Relaxed surfaces of Li15Ge4 (I-43d)

Miller indices refer to the conventional cell with roughly a = 10.6 Å. A slab's termination, or an adsorbate's site, needn't be the most stable one. Unless it was free, the lattice is the bulk crystal's, which may come from another functional.

A (110) slab with H2O added as an adsorbate (16 Ge, 2 H, 60 Li and 1 O atoms), relaxed in r2SCAN with the first 41 atoms held:
79
Lattice="9.2456 0 0 -3.0819 17.4336 0 0 0 21.609" pbc="T T F"
Li -0.005 6.338 5.989
Li 5.681 8.854 5.997
Li 3.11 15.128 5.985
Li 2.98 7.204 6.206
Li 6.128 16.076 6.212
Li 1.917 2.269 6.398
Li 4.822 11.551 6.373
Li 0.647 10.264 6.62
Li 6.836 1.53 6.707
Li 4.241 4.395 6.875
Li -1.908 13.151 6.895
Li 0.229 15.098 7.012
Li 6.415 6.264 7.065
Ge -1.3 8.347 7.137
Ge 1.817 17.115 7.168
Li -0.402 3.505 7.359
Ge 3.392 9.502 7.437
Li 2.591 12.269 7.381
Ge 1.822 5.094 7.541
Ge 4.91 13.893 7.54
Ge 0.198 0.76 7.692
Li 1.147 7.91 7.907
Li 4.247 16.567 8.007
Li 4.675 2.033 8.323
Ge 6.421 3.994 8.299
Li -1.488 10.75 8.323
Ge 0.258 12.711 8.299
Li 2.689 0.254 8.539
Li 5.77 8.971 8.539
Li -0.77 5.993 8.611
Li 2.311 14.71 8.611
Li 3.487 7.008 8.884
Li -2.676 15.725 8.884
Li 1.594 2.774 9.1
Li 4.675 11.491 9.1
Li 7.757 1.731 9.353
Li 1.594 10.447 9.353
Li 3.852 4.358 9.554
Li -2.311 13.075 9.554
Li -1.136 8.518 9.756
Li 1.946 17.234 9.756
Li 6.092 5.975 10.126
Li 4.605 14.278 10.22
Li -0.073 14.606 10.242
Li 1.497 5.563 10.29
Li 8.136 4.127 10.439
Li 3.829 9.272 10.432
Li 2.049 12.821 10.389
Li 0.802 0.503 10.467
Li 5.821 2.735 10.68
Li -0.323 11.527 10.73
Ge 6.45 10.593 10.832
Ge 3.372 1.771 10.853
Li 4.564 16.876 11.083
Li 1.429 8.13 11.177
Ge 3.774 6.615 11.525
Ge -2.451 15.317 11.519
Ge 2.383 15.284 11.465
Ge -0.822 6.564 11.626
Li 6.079 8.199 11.731
Ge 1.813 10.628 11.928
Li -0.069 16.677 11.949
Ge 7.956 1.918 12.011
Li 4.26 11.459 12.046
Li 1.237 2.609 12.061
Li 6.937 12.827 12.278
Li 5.572 0.565 12.382
Li 3.966 3.998 12.378
Li -0.635 9.4 12.436
Li 5.952 5.824 12.89
Li 1.482 6.208 12.912
Li 1.616 13.149 12.899
Li 4.514 14.895 12.888
Li 8.271 4.301 13.019
H 6.354 3.207 13.07
Li 3.289 8.769 13.064
Li -2.969 17.427 13.105
O 5.762 3.96 13.51
H 5.62 3.667 14.42

A (110) slab with H2O added as an adsorbate (16 Ge, 2 H, 60 Li and 1 O atoms), relaxed in r2SCAN with the first 41 atoms held:
79
Lattice="9.2456 0 0 -3.0819 17.4336 0 0 0 21.609" pbc="T T F"
Li 8.257 4.152 5.997
Li 3.234 8.688 6.004
Li -2.937 17.341 5.964
Li 1.418 6.172 6.198
Li 4.424 14.816 6.225
Li 5.988 5.853 6.379
Li 0.308 14.173 6.402
Li 5.552 0.619 6.678
Li -0.669 9.338 6.653
Li 3.642 4.021 6.901
Li 6.764 12.7 6.865
Li 1.208 2.532 7.018
Li 4.162 11.393 7.044
Ge 7.981 1.846 7.109
Ge 1.74 10.509 7.189
Li -0.087 16.807 7.335
Li 6.054 8.179 7.408
Ge -0.867 6.513 7.459
Ge -2.331 15.209 7.511
Ge 3.761 6.567 7.567
Ge 2.323 15.322 7.688
Li 1.384 8.057 7.95
Li 4.555 16.828 7.971
Ge 3.34 1.815 8.299
Li 5.77 2.807 8.323
Ge 6.421 10.531 8.299
Li -0.393 11.524 8.323
Li 8.11 4.087 8.539
Li 1.946 12.804 8.539
Li 0.77 0.545 8.611
Li 3.852 9.262 8.611
Li 1.476 5.586 8.884
Li 4.558 14.303 8.884
Li 6.099 5.96 9.1
Li -0.065 14.677 9.1
Li -1.136 8.518 9.353
Li 1.946 17.234 9.353
Li 3.852 4.358 9.554
Li -2.311 13.075 9.554
Li 7.757 1.731 9.756
Li 1.594 10.447 9.756
Li 4.664 11.51 10.118
Li -2.677 15.65 10.235
Li 1.67 2.748 10.271
Li 3.505 7.008 10.27
Li 2.638 0.144 10.372
Li 2.273 14.72 10.436
Li -0.715 5.949 10.474
Li 5.728 8.978 10.453
Li 4.654 1.966 10.738
Li -1.44 10.677 10.676
Ge 0.194 12.71 10.825
Ge 6.444 3.943 10.869
Li 1.118 7.918 11.145
Li 4.135 16.532 11.09
Ge 0.183 0.637 11.456
Ge 1.794 5.251 11.498
Ge 4.819 13.873 11.539
Ge 3.352 9.524 11.631
Li 2.567 12.272 11.726
Li -0.265 3.412 11.961
Ge -1.343 8.395 11.985
Ge 1.661 17.08 11.956
Li 6.385 6.261 12.05
Li 0.074 15.036 12.076
Li 4.113 4.294 12.277
Li 6.774 1.488 12.392
Li 0.695 10.256 12.42
Li -2.055 12.817 12.372
Li 2.428 0.648 12.909
Li 2.929 7.254 12.905
Li 4.822 11.575 12.908
Li 5.989 15.917 12.885
Li 5.555 8.945 13.034
H 7.2 10.294 13.036
Li -0.025 6.407 13.088
Li 2.959 15.087 13.076
O 6.636 11.062 13.501
H 6.975 11.116 14.405

A (110) slab with H2O added as an adsorbate (16 Ge, 2 H, 60 Li and 1 O atoms), relaxed in r2SCAN with the first 41 atoms held:
79
Lattice="9.2456 0 0 -3.0819 17.4336 0 0 0 21.609" pbc="T T F"
Li 8.257 4.152 5.997
Li 3.234 8.688 6.004
Li -2.937 17.341 5.964
Li 1.418 6.172 6.198
Li 4.424 14.816 6.225
Li 5.988 5.853 6.379
Li 0.308 14.173 6.402
Li 5.552 0.619 6.678
Li -0.669 9.338 6.653
Li 3.642 4.021 6.901
Li 6.764 12.7 6.865
Li 1.208 2.532 7.018
Li 4.162 11.393 7.044
Ge 7.981 1.846 7.109
Ge 1.74 10.509 7.189
Li -0.087 16.807 7.335
Li 6.054 8.179 7.408
Ge -0.867 6.513 7.459
Ge -2.331 15.209 7.511
Ge 3.761 6.567 7.567
Ge 2.323 15.322 7.688
Li 1.384 8.057 7.95
Li 4.555 16.828 7.971
Ge 3.34 1.815 8.299
Li 5.77 2.807 8.323
Ge 6.421 10.531 8.299
Li -0.393 11.524 8.323
Li 8.11 4.087 8.539
Li 1.946 12.804 8.539
Li 0.77 0.545 8.611
Li 3.852 9.262 8.611
Li 1.476 5.586 8.884
Li 4.558 14.303 8.884
Li 6.099 5.96 9.1
Li -0.065 14.677 9.1
Li -1.136 8.518 9.353
Li 1.946 17.234 9.353
Li 3.852 4.358 9.554
Li -2.311 13.075 9.554
Li 7.757 1.731 9.756
Li 1.594 10.447 9.756
Li 4.691 11.5 10.134
Li 1.659 2.761 10.245
Li -2.647 15.663 10.226
Li 3.521 7.002 10.294
Li -0.694 5.984 10.435
Li 2.302 14.731 10.438
Li 5.737 8.969 10.462
Li 2.642 0.183 10.557
Li 4.699 1.966 10.729
Ge 6.435 3.942 10.826
Li -1.527 10.709 10.798
Ge 0.19 12.73 10.82
Li 4.189 16.509 11.061
Li 1.148 7.927 11.174
Ge 0.162 0.667 11.419
Ge 1.808 5.226 11.53
Ge 4.864 13.853 11.564
Ge 3.376 9.528 11.674
Li 2.535 12.285 11.695
Li -0.361 3.482 11.826
Ge -1.322 8.337 11.936
Ge 1.792 17.071 11.94
Li 6.44 6.22 12.029
Li 0.192 15.07 12.098
Li 4.184 4.349 12.226
Li -1.967 13.107 12.229
Li 6.829 1.477 12.4
Li 0.619 10.274 12.479
Li 2.947 7.25 12.939
Li 4.707 11.578 12.854
Li 6.034 15.986 12.88
Li 5.662 8.871 13.023
Li -0.015 6.383 13.1
Li 3.051 15.086 13.095
Li 3.051 0.833 13.331
H 1.129 1.837 13.44
H 1.959 3.111 13.56
O 1.888 2.217 13.952

A (110) slab with NH3 added as an adsorbate (16 Ge, 3 H, 60 Li and 1 N atoms), relaxed in r2SCAN with the first 41 atoms held:
80
Lattice="9.2456 0 0 -3.0819 17.4336 0 0 0 21.609" pbc="T T F"
Li 8.257 4.152 5.997
Li 3.234 8.688 6.004
Li -2.937 17.341 5.964
Li 1.418 6.172 6.198
Li 4.424 14.816 6.225
Li 5.988 5.853 6.379
Li 0.308 14.173 6.402
Li 5.552 0.619 6.678
Li -0.669 9.338 6.653
Li 3.642 4.021 6.901
Li 6.764 12.7 6.865
Li 1.208 2.532 7.018
Li 4.162 11.393 7.044
Ge 7.981 1.846 7.109
Ge 1.74 10.509 7.189
Li -0.087 16.807 7.335
Li 6.054 8.179 7.408
Ge -0.867 6.513 7.459
Ge -2.331 15.209 7.511
Ge 3.761 6.567 7.567
Ge 2.323 15.322 7.688
Li 1.384 8.057 7.95
Li 4.555 16.828 7.971
Ge 3.34 1.815 8.299
Li 5.77 2.807 8.323
Ge 6.421 10.531 8.299
Li -0.393 11.524 8.323
Li 8.11 4.087 8.539
Li 1.946 12.804 8.539
Li 0.77 0.545 8.611
Li 3.852 9.262 8.611
Li 1.476 5.586 8.884
Li 4.558 14.303 8.884
Li 6.099 5.96 9.1
Li -0.065 14.677 9.1
Li -1.136 8.518 9.353
Li 1.946 17.234 9.353
Li 3.852 4.358 9.554
Li -2.311 13.075 9.554
Li 7.757 1.731 9.756
Li 1.594 10.447 9.756
Li 4.686 11.503 10.136
Li -2.662 15.659 10.23
Li 1.673 2.75 10.261
Li 3.519 7.008 10.29
Li -0.694 5.97 10.443
Li 2.288 14.734 10.436
Li 2.644 0.163 10.458
Li 5.735 8.971 10.459
Li 4.675 1.97 10.731
Ge 6.453 3.931 10.842
Li -1.53 10.707 10.798
Ge 0.177 12.735 10.824
Li 4.167 16.538 11.078
Li 1.144 7.932 11.17
Ge 0.196 0.662 11.446
Ge 1.814 5.231 11.531
Ge 4.836 13.86 11.567
Ge 3.372 9.532 11.673
Li 2.521 12.288 11.69
Li -0.308 3.447 11.873
Ge -1.327 8.337 11.936
Li 6.433 6.22 12.036
Ge 1.723 17.1 11.955
Li 0.141 15.091 12.083
Li 4.184 4.34 12.22
Li -1.989 13.105 12.228
Li 6.805 1.491 12.386
Li 0.614 10.276 12.478
Li 2.954 7.252 12.93
Li 4.686 11.585 12.858
Li 5.995 15.968 12.883
Li 5.657 8.879 13.015
Li 2.528 0.839 13.082
Li -0.014 6.391 13.086
Li 2.993 15.094 13.083
H 2.024 3.132 13.894
N 2.188 2.296 14.462
H 1.31 2.112 14.935
H 2.863 2.55 15.176

A (110) slab with NH3 added as an adsorbate (16 Ge, 3 H, 60 Li and 1 N atoms), relaxed in r2SCAN with the first 41 atoms held:
80
Lattice="9.2456 0 0 -3.0819 17.4336 0 0 0 21.609" pbc="T T F"
Li 8.257 4.152 5.997
Li 3.234 8.688 6.004
Li -2.937 17.341 5.964
Li 1.418 6.172 6.198
Li 4.424 14.816 6.225
Li 5.988 5.853 6.379
Li 0.308 14.173 6.402
Li 5.552 0.619 6.678
Li -0.669 9.338 6.653
Li 3.642 4.021 6.901
Li 6.764 12.7 6.865
Li 1.208 2.532 7.018
Li 4.162 11.393 7.044
Ge 7.981 1.846 7.109
Ge 1.74 10.509 7.189
Li -0.087 16.807 7.335
Li 6.054 8.179 7.408
Ge -0.867 6.513 7.459
Ge -2.331 15.209 7.511
Ge 3.761 6.567 7.567
Ge 2.323 15.322 7.688
Li 1.384 8.057 7.95
Li 4.555 16.828 7.971
Ge 3.34 1.815 8.299
Li 5.77 2.807 8.323
Ge 6.421 10.531 8.299
Li -0.393 11.524 8.323
Li 8.11 4.087 8.539
Li 1.946 12.804 8.539
Li 0.77 0.545 8.611
Li 3.852 9.262 8.611
Li 1.476 5.586 8.884
Li 4.558 14.303 8.884
Li 6.099 5.96 9.1
Li -0.065 14.677 9.1
Li -1.136 8.518 9.353
Li 1.946 17.234 9.353
Li 3.852 4.358 9.554
Li -2.311 13.075 9.554
Li 7.757 1.731 9.756
Li 1.594 10.447 9.756
Li 4.682 11.503 10.138
Li -2.667 15.654 10.247
Li 1.687 2.742 10.254
Li 3.491 7.021 10.274
Li 2.649 0.144 10.372
Li 2.286 14.733 10.434
Li -0.699 5.957 10.484
Li 5.725 8.977 10.45
Li 4.659 1.968 10.736
Li -1.535 10.706 10.789
Ge 0.171 12.73 10.821
Ge 6.455 3.928 10.891
Li 4.148 16.542 11.092
Li 1.106 7.9 11.233
Ge 0.2 0.651 11.46
Ge 1.806 5.248 11.491
Ge 4.823 13.862 11.572
Ge 3.36 9.526 11.678
Li 2.512 12.29 11.691
Li -0.238 3.396 11.896
Ge -1.346 8.334 11.941
Li 6.343 6.265 11.985
Ge 1.693 17.1 11.961
Li 0.129 15.077 12.072
Li -1.999 13.096 12.228
Li 4.113 4.283 12.277
Li 6.794 1.484 12.383
Li 0.595 10.288 12.468
Li 2.452 0.663 12.899
Li 2.943 7.231 12.933
Li 4.674 11.588 12.865
Li 5.976 15.96 12.904
Li 5.641 8.892 13.014
Li 2.968 15.094 13.087
Li -0.121 6.271 13.253
H 7.531 4.578 14.162
N 8.249 5.088 14.679
H -0.399 4.389 15.109
H 7.77 5.574 15.431

A (110) slab (16 Ge and 60 Li atoms), relaxed in r2SCAN with the first 41 atoms held:
76
Lattice="9.2456 0 0 -3.0819 17.4336 0 0 0 21.609" pbc="T T F"
Li 8.257 4.152 5.997
Li 3.234 8.688 6.004
Li -2.937 17.341 5.964
Li 1.418 6.172 6.198
Li 4.424 14.816 6.225
Li 5.988 5.853 6.379
Li 0.308 14.173 6.402
Li 5.552 0.619 6.678
Li -0.669 9.338 6.653
Li 3.642 4.021 6.901
Li 6.764 12.7 6.865
Li 1.208 2.532 7.018
Li 4.162 11.393 7.044
Ge 7.981 1.846 7.109
Ge 1.74 10.509 7.189
Li -0.087 16.807 7.335
Li 6.054 8.179 7.408
Ge -0.867 6.513 7.459
Ge -2.331 15.209 7.511
Ge 3.761 6.567 7.567
Ge 2.323 15.322 7.688
Li 1.384 8.057 7.95
Li 4.555 16.828 7.971
Ge 3.34 1.815 8.299
Li 5.77 2.807 8.323
Ge 6.421 10.531 8.299
Li -0.393 11.524 8.323
Li 8.11 4.087 8.539
Li 1.946 12.804 8.539
Li 0.77 0.545 8.611
Li 3.852 9.262 8.611
Li 1.476 5.586 8.884
Li 4.558 14.303 8.884
Li 6.099 5.96 9.1
Li -0.065 14.677 9.1
Li -1.136 8.518 9.353
Li 1.946 17.234 9.353
Li 3.852 4.358 9.554
Li -2.311 13.075 9.554
Li 7.757 1.731 9.756
Li 1.594 10.447 9.756
Li 4.688 11.501 10.143
Li -2.668 15.657 10.247
Li 1.671 2.748 10.267
Li 3.517 7.01 10.284
Li 2.648 0.151 10.375
Li 2.286 14.735 10.437
Li -0.702 5.951 10.457
Li 5.731 8.965 10.459
Li 4.658 1.964 10.734
Li -1.532 10.699 10.797
Ge 0.169 12.726 10.821
Ge 6.454 3.922 10.858
Li 4.148 16.547 11.098
Li 1.136 7.931 11.167
Ge 0.197 0.651 11.458
Ge 1.807 5.252 11.503
Ge 4.82 13.862 11.574
Ge 3.369 9.532 11.674
Li 2.512 12.288 11.688
Ge -1.336 8.325 11.936
Li -0.254 3.413 11.955
Li 6.404 6.21 12.044
Ge 1.688 17.102 11.962
Li 0.124 15.077 12.069
Li -2.001 13.097 12.228
Li 4.123 4.274 12.28
Li 6.779 1.499 12.4
Li 0.609 10.273 12.48
Li 2.441 0.661 12.913
Li 2.95 7.25 12.929
Li 4.668 11.59 12.874
Li 5.972 15.962 12.91
Li 5.654 8.884 13.019
Li -0.019 6.384 13.096
Li 2.962 15.094 13.092

A (110) slab (16 Ge and 60 Li atoms), relaxed in r2SCAN with the first 41 atoms held:
76
Lattice="9.2456 0 0 -3.0819 17.4336 0 0 0 21.609" pbc="T T F"
Li -0.005 6.338 5.989
Li 5.681 8.854 5.997
Li 3.11 15.128 5.985
Li 2.98 7.204 6.206
Li 6.128 16.076 6.212
Li 1.917 2.269 6.398
Li 4.822 11.551 6.373
Li 0.647 10.264 6.62
Li 6.836 1.53 6.707
Li 4.241 4.395 6.875
Li -1.908 13.151 6.895
Li 0.229 15.098 7.012
Li 6.415 6.264 7.065
Ge -1.3 8.347 7.137
Ge 1.817 17.115 7.168
Li -0.402 3.505 7.359
Ge 3.392 9.502 7.437
Li 2.591 12.269 7.381
Ge 1.822 5.094 7.541
Ge 4.91 13.893 7.54
Ge 0.198 0.76 7.692
Li 1.147 7.91 7.907
Li 4.247 16.567 8.007
Li 4.675 2.033 8.323
Ge 6.421 3.994 8.299
Li -1.488 10.75 8.323
Ge 0.258 12.711 8.299
Li 2.689 0.254 8.539
Li 5.77 8.971 8.539
Li -0.77 5.993 8.611
Li 2.311 14.71 8.611
Li 3.487 7.008 8.884
Li -2.676 15.725 8.884
Li 1.594 2.774 9.1
Li 4.675 11.491 9.1
Li 7.757 1.731 9.353
Li 1.594 10.447 9.353
Li 3.852 4.358 9.554
Li -2.311 13.075 9.554
Li -1.136 8.518 9.756
Li 1.946 17.234 9.756
Li 6.09 5.952 10.136
Li 4.602 14.269 10.222
Li -0.068 14.605 10.245
Li 1.482 5.548 10.312
Li 0.799 0.472 10.448
Li 8.139 4.12 10.446
Li 3.812 9.277 10.433
Li 2.05 12.814 10.392
Li -0.322 11.528 10.732
Ge 3.379 1.772 10.846
Li 5.83 2.821 10.789
Ge 6.452 10.614 10.823
Li 4.545 16.862 11.085
Li 1.415 8.119 11.199
Ge -2.451 15.313 11.518
Ge 2.379 15.281 11.471
Ge 3.778 6.593 11.568
Ge -0.847 6.55 11.656
Li 6.059 8.251 11.688
Ge 1.81 10.614 11.931
Li -0.058 16.688 11.936
Ge 7.999 1.882 11.956
Li 4.257 11.45 12.043
Li 1.229 2.53 12.057
Li 3.694 4.023 12.221
Li 6.927 12.826 12.275
Li 5.582 0.627 12.419
Li -0.65 9.407 12.447
Li 6.006 5.962 12.83
Li 1.626 13.141 12.901
Li 4.508 14.878 12.889
Li 8.277 4.2 13.013
Li 1.442 6.225 12.955
Li 3.289 8.766 13.08
Li -2.973 17.403 13.116
